Relaxed structures: Pca21 ZrO2(110) on C2/m SrBi2O4(100)

2 cells of ZrO2(110) on 3 of SrBi2O4(100), with [1-10] along [011]; the film is strained by +4.2% and +1.4% in the plane and −1.6% along its normal. The learned potential PET-MAD placed the film on the substrate, for up to three pairs of terminations. DFT then relaxed up to 6 Å on each side of the interface, with the rest of the substrate held and the rest of the film rigid, and the same atoms of each slab alone.

The strained slab of Pca21 ZrO2(110) alone (80 O and 40 Zr atoms), relaxed in r2SCAN+rVV10:
120
Lattice="4.3374 6.0357 0 -8.6748 6.0357 0 0 0 30.24" pbc="T T F"
O -0.266 1.714 6.904
O -4.603 4.732 6.904
O -0.057 6.919 6.872
O -4.395 9.936 6.872
O 2.08 5.632 7.099
O -2.257 8.65 7.1
Zr 0.016 4.945 7.33
Zr -4.321 7.963 7.33
Zr -2.199 1.64 7.357
O -1.841 3.908 7.399
Zr -6.536 4.658 7.357
O -6.179 6.926 7.398
O 1.303 3.564 8.207
O -3.034 6.582 8.207
Zr 0.869 1.596 8.604
Zr -3.468 4.614 8.604
Zr 3.156 4.73 8.588
Zr -1.182 7.748 8.588
O 0.881 8.397 8.899
O -3.456 11.415 8.899
O -1.229 0.944 9.073
O -5.566 3.962 9.073
O -0.432 5.718 9.075
O -4.77 8.735 9.075
O -2.189 4.097 10.399
O 2.191 4.722 10.442
O -6.526 7.115 10.399
O -2.146 7.74 10.442
O 0.065 2.733 10.596
O -4.272 5.751 10.595
Zr -2.129 1.972 10.727
Zr -6.466 4.99 10.727
Zr 0.011 4.824 10.87
Zr -4.327 7.841 10.87
O 0.544 6.938 11.283
O -3.793 9.956 11.283
O -0.734 0.63 11.779
O -5.071 3.648 11.779
Zr 1.069 1.828 12.242
Zr -3.268 4.846 12.242
Zr 3.149 4.753 12.366
Zr -1.188 7.771 12.366
O -1.197 5.472 12.467
O -5.535 8.49 12.467
O -2.404 2.86 12.608
O 1.074 4.095 12.633
O -6.741 5.878 12.608
O -3.263 7.113 12.633
O 0.11 1.828 14.043
O -4.228 4.846 14.043
O 0.071 7.242 14.012
O -4.266 10.259 14.012
O 2.339 5.876 14.169
O -1.999 8.894 14.169
Zr 0.143 5.084 14.288
Zr -4.195 8.102 14.288
Zr -2.077 1.973 14.405
Zr -6.415 4.99 14.405
O -1.531 4.047 14.87
O -5.869 7.065 14.87
O 1.522 3.769 15.374
O -2.816 6.787 15.374
Zr 3.325 4.967 15.837
Zr -1.013 7.985 15.837
Zr 1.068 1.857 15.96
Zr -3.27 4.875 15.96
O -3.279 2.575 16.062
O -7.616 5.593 16.062
O -1.007 1.198 16.228
O -5.345 4.216 16.228
O -0.148 5.999 16.203
O -4.485 9.017 16.203
O -2.01 4.345 17.607
O 2.366 4.967 17.637
O -6.348 7.363 17.607
O -1.972 7.984 17.637
O 0.257 2.979 17.764
O -4.08 5.997 17.764
Zr -1.939 2.187 17.882
Zr -6.276 5.205 17.882
Zr 0.179 5.112 18
Zr -4.159 8.13 18
O 0.724 7.186 18.464
O -3.613 10.204 18.464
O -0.559 0.881 18.967
O -4.896 3.899 18.967
Zr 1.297 2.09 19.363
Zr -3.04 5.108 19.363
Zr 3.296 4.994 19.513
Zr -1.042 8.012 19.513
O -1.03 5.737 19.623
O -5.367 8.755 19.623
O -2.225 3.106 19.813
O 1.252 4.339 19.844
O -6.562 6.123 19.813
O -3.085 7.357 19.844
O 0.283 2.177 21.168
O -4.055 5.195 21.168
O 0.25 7.521 21.17
O -4.088 10.539 21.17
O 2.494 6.097 21.338
O -1.843 9.115 21.338
Zr -1.894 2.193 21.638
Zr -6.232 5.211 21.638
Zr 0.349 5.354 21.677
Zr -3.988 8.372 21.677
O -1.385 4.326 22.051
O -5.723 7.344 22.051
Zr 1.164 2.007 22.902
O 1.596 4.075 22.87
Zr -3.173 5.025 22.902
Zr 3.631 5.194 22.885
O -2.741 7.093 22.87
Zr -0.706 8.212 22.885
O -3.105 2.886 23.125
O -7.443 5.904 23.125
O -0.726 1.394 23.379
O -5.063 4.412 23.379
O -0.1 6.382 23.377
O -4.438 9.399 23.377

The interface (24 Bi, 128 O, 12 Sr and 40 Zr atoms), relaxed in r2SCAN+rVV10:
204
Lattice="4.3374 6.0357 0 -8.6748 6.0357 0 0 0 50.4" pbc="T T F"
Bi -2.168 3.102 7.337
Bi 2.169 3.102 7.337
Bi -2.168 9.137 7.337
O -4.334 3.734 7.635
O 0.003 3.734 7.635
O -4.334 9.77 7.635
O -6.504 5.21 7.682
O -2.167 5.21 7.682
O 2.171 5.21 7.682
Bi -4.338 5.894 7.763
Bi -0.001 5.894 7.763
Bi -4.338 11.93 7.763
O -2.166 2.382 9.232
O -6.504 8.418 9.232
O -2.166 8.418 9.232
O -4.337 5.843 9.776
O 0.001 5.843 9.776
O -4.337 11.879 9.776
Sr -4.336 3.428 10.396
Sr 0.001 3.428 10.396
Sr -4.336 9.464 10.396
Sr -6.505 6.593 10.918
Sr -2.167 6.593 10.918
Sr 2.17 6.593 10.918
O -2.169 4.189 11.546
O 2.169 4.189 11.546
O -2.169 10.224 11.546
O 0 1.597 12.085
O -4.337 7.633 12.085
O 0 7.633 12.085
Bi -2.169 4.112 13.56
Bi 2.169 4.112 13.56
Bi -2.169 10.148 13.56
O -4.337 4.797 13.707
O 0 4.797 13.707
O -6.506 6.28 13.713
O -2.169 6.28 13.713
O 2.169 6.28 13.713
O -4.337 10.832 13.707
Bi 0 0.891 14
Bi -4.337 6.927 14
Bi 0 6.927 14
Bi -4.337 3.786 16.888
Bi 0 3.786 16.888
Bi -4.337 9.822 16.888
O -2.169 4.433 17.175
O 2.169 4.433 17.175
O -4.337 5.916 17.181
O 0 5.916 17.181
O -2.169 10.468 17.175
O -4.337 11.951 17.181
Bi -6.506 6.6 17.328
Bi -2.169 6.6 17.328
Bi 2.169 6.6 17.328
O -4.337 3.08 18.802
O 0 3.08 18.802
O -4.337 9.115 18.802
O -6.528 6.539 19.342
O -2.157 6.489 19.335
O 2.182 6.53 19.333
Sr -2.121 4.097 20.007
Sr 2.188 4.116 20.008
Sr -2.219 10.175 19.961
Sr -4.326 7.206 20.369
Sr -0.023 1.264 20.519
Sr 0.031 7.258 20.481
O -4.372 4.771 20.992
O 0.111 4.853 21.089
O -4.51 11.05 21.404
O -2.133 8.382 21.572
O -2.072 2.175 21.785
O -6.759 8.405 21.767
O -2.19 5.457 22.766
O -4.303 6.998 22.887
Bi -4.344 4.833 22.988
O -6.487 5.571 23.018
Bi -0.117 4.657 23.096
O -0.006 6.851 23.165
Bi -2.232 7.501 23.379
Bi -4.146 10.858 23.399
Bi -6.366 7.668 23.616
Bi 1.941 7.567 23.745
O 2.122 5.319 24.05
O 0.05 0.882 24.062
O 0.775 3.142 25.5
O -3.393 6.173 25.569
Zr 2.252 4.536 26.062
Zr -0.038 1.423 26.224
O 0.057 8.525 26.218
O -1.97 10.274 26.234
O -0.881 5.534 26.327
Zr -4.348 4.642 26.382
O 2.291 7.024 26.356
O -5.417 8.829 26.363
O -4.43 11.384 26.4
Zr -1.64 7.331 26.457
O -7.293 7.079 27.684
O -2.923 4.084 27.775
O 1.33 4.722 27.837
O -3.012 7.769 27.826
Zr 1.402 7.966 27.934
Zr -2.979 10.944 27.883
O -0.739 2.666 27.958
O -5.029 5.763 28.004
Zr -5.165 7.946 28.099
Zr -0.786 4.75 28.183
O -0.484 7.037 28.372
O -4.604 9.918 28.697
O 2.73 6.644 29.129
O -1.529 9.662 29.092
Zr 0.258 1.75 29.627
Zr 2.339 4.744 29.725
Zr -4.079 4.827 29.652
O -2.01 5.481 29.824
Zr -2.07 7.806 29.751
O -6.398 8.479 29.808
O -3.27 2.818 29.94
O -7.603 5.87 29.944
O 0.246 4.113 30.002
O -4.09 7.127 30.025
O -0.732 1.844 31.389
O -5.069 4.862 31.389
O -0.771 7.258 31.359
O -5.108 10.276 31.359
O 1.497 5.892 31.516
O -2.84 8.91 31.516
Zr -0.699 5.1 31.634
Zr -5.037 8.118 31.634
Zr 1.418 8.024 31.752
Zr -2.919 11.042 31.752
O -2.373 4.064 32.216
O -6.71 7.081 32.216
O 0.68 3.785 32.72
O -3.657 6.803 32.72
Zr 2.483 4.983 33.184
Zr -1.854 8.001 33.184
Zr 0.226 1.873 33.307
Zr -4.112 4.891 33.307
O 0.217 8.627 33.409
O -4.121 11.645 33.409
O -0.989 6.015 33.549
O -5.327 9.033 33.549
O 2.488 7.25 33.574
O -1.849 10.268 33.574
O -2.852 4.361 34.953
O 1.524 4.983 34.984
O -7.19 7.379 34.953
O -2.814 8.001 34.984
O -0.585 2.996 35.111
O -4.922 6.014 35.111
Zr -2.781 2.203 35.229
Zr -7.118 5.221 35.229
Zr -0.663 5.128 35.347
Zr -5.001 8.146 35.347
O -0.117 7.203 35.811
O -4.455 10.22 35.811
O 2.936 6.925 36.315
O -1.401 9.942 36.315
Zr 0.402 2.087 36.778
Zr -3.936 5.105 36.778
Zr 2.482 5.012 36.901
Zr -1.856 8.03 36.901
O -1.865 5.731 37.003
O -6.202 8.748 37.003
O -3.071 3.119 37.144
O -7.408 6.136 37.144
O 0.407 4.353 37.169
O -3.931 7.371 37.169
O -0.598 7.444 38.51
O -4.935 10.461 38.51
O -0.541 2.171 38.592
O -4.878 5.189 38.592
O 1.716 6.118 38.686
O -2.622 9.136 38.686
Zr -0.534 5.319 38.813
Zr -4.872 8.336 38.813
Zr -2.628 2.222 38.878
Zr -6.966 5.24 38.878
O -2.197 4.358 39.463
O -6.535 7.376 39.463
O 0.793 4.133 40.133
O -3.544 7.151 40.133
Zr 2.788 5.202 40.323
Zr -1.55 8.22 40.323
O -3.871 2.789 40.507
O -8.209 5.807 40.507
Zr 0.392 2.138 40.704
Zr -3.945 5.156 40.704
O -0.703 6.268 40.711
O -5.04 9.286 40.711
O -1.611 1.401 40.779
O -5.949 4.419 40.779
Zr -2.625 2.545 42.226
O 2.095 5.05 42.171
Zr 0.181 5.296 42.201
Zr -6.962 5.563 42.226
O -2.242 8.068 42.171
Zr -4.157 8.313 42.201
O -0.656 3.378 42.3
O -4.993 6.396 42.3
O -3.153 4.444 42.375
O -7.49 7.462 42.375
O 0.641 7.144 43.063
O -3.696 10.162 43.063

The strained slab of Pca21 ZrO2(110) alone (80 O and 40 Zr atoms), relaxed in r2SCAN+rVV10:
120
Lattice="4.3374 6.0357 0 -8.6748 6.0357 0 0 0 30.72" pbc="T T F"
O 0.973 3.116 6.567
O -3.365 6.134 6.567
O -2.022 1.44 7.284
O -6.36 4.458 7.284
O -0.165 8.552 7.322
O -4.502 11.57 7.322
Zr -0.041 1.623 7.39
Zr 2.558 4.192 7.395
Zr -4.379 4.641 7.39
Zr -1.779 7.21 7.395
O -0.907 5.491 7.458
O -5.245 8.509 7.458
O -2.962 4.086 8.839
O -7.299 7.104 8.839
O 1.361 4.669 8.915
O -2.977 7.687 8.915
Zr 1.354 7.988 8.932
Zr -2.984 11.006 8.932
O -0.683 2.706 9.107
O -5.02 5.724 9.108
Zr -0.787 4.791 9.297
Zr -5.125 7.809 9.297
O -0.425 6.988 9.518
O -4.763 10.006 9.518
O 2.716 6.668 10.169
O -1.622 9.686 10.169
Zr 0.276 1.763 10.743
Zr -4.061 4.78 10.743
Zr 2.329 4.79 10.814
Zr -2.008 7.808 10.814
O -2.019 5.458 10.936
O -6.357 8.476 10.936
O -3.311 2.832 11.039
O -7.648 5.85 11.039
O 0.278 4.135 11.113
O -4.059 7.152 11.113
O -0.73 1.847 12.484
O -5.067 4.865 12.484
O -0.768 7.261 12.454
O -5.106 10.279 12.454
O 1.499 5.896 12.611
O -2.838 8.913 12.611
Zr -0.697 5.103 12.729
Zr -5.034 8.121 12.729
Zr 1.421 8.028 12.847
Zr -2.917 11.046 12.847
O -2.371 4.067 13.311
O -6.708 7.085 13.311
O 0.682 3.789 13.815
O -3.655 6.806 13.815
Zr 2.485 4.987 14.279
Zr -1.852 8.005 14.279
Zr 0.228 1.876 14.402
Zr -4.109 4.894 14.402
O 0.219 8.63 14.504
O -4.119 11.648 14.504
O -0.987 6.019 14.644
O -5.325 9.036 14.644
O 2.491 7.253 14.669
O -1.847 10.271 14.669
O -2.85 4.364 16.048
O -7.188 7.382 16.048
O 1.526 4.986 16.079
O -2.811 8.004 16.079
O -0.582 2.999 16.206
O -4.92 6.017 16.206
Zr -2.779 2.207 16.324
Zr -7.116 5.224 16.324
Zr -0.661 5.131 16.442
Zr -4.998 8.149 16.442
O -0.115 7.206 16.906
O -4.452 10.224 16.906
O 2.938 6.928 17.41
O -1.399 9.945 17.41
Zr 0.404 2.09 17.873
Zr -3.934 5.108 17.873
Zr 2.484 5.015 17.996
Zr -1.854 8.033 17.996
O -1.863 5.734 18.098
O -6.2 8.752 18.098
O -3.069 3.122 18.239
O -7.406 6.14 18.239
O 0.409 4.357 18.264
O -3.929 7.375 18.264
O -0.596 7.447 19.605
O -4.933 10.464 19.605
O -0.539 2.175 19.687
O -4.876 5.192 19.687
O 1.718 6.121 19.781
O -2.619 9.139 19.781
Zr -0.532 5.322 19.908
Zr -4.869 8.34 19.908
Zr -2.626 2.226 19.973
Zr -6.964 5.243 19.973
O -2.195 4.362 20.558
O -6.532 7.379 20.558
O 0.796 4.136 21.228
O -3.542 7.154 21.228
Zr 2.79 5.205 21.418
Zr -1.547 8.223 21.418
O -3.869 2.792 21.602
O -8.207 5.81 21.602
Zr 0.395 2.142 21.799
Zr -3.943 5.16 21.799
O -0.701 6.271 21.806
O -5.038 9.289 21.806
O -1.609 1.404 21.874
O -5.947 4.422 21.874
Zr -2.622 2.548 23.321
O 2.097 5.053 23.266
Zr 0.183 5.299 23.296
Zr -6.96 5.566 23.321
O -2.24 8.071 23.266
Zr -4.154 8.317 23.296
O -0.654 3.381 23.395
O -4.991 6.399 23.395
O -3.151 4.448 23.47
O -7.488 7.466 23.47
O 0.643 7.147 24.158
O -3.694 10.165 24.158
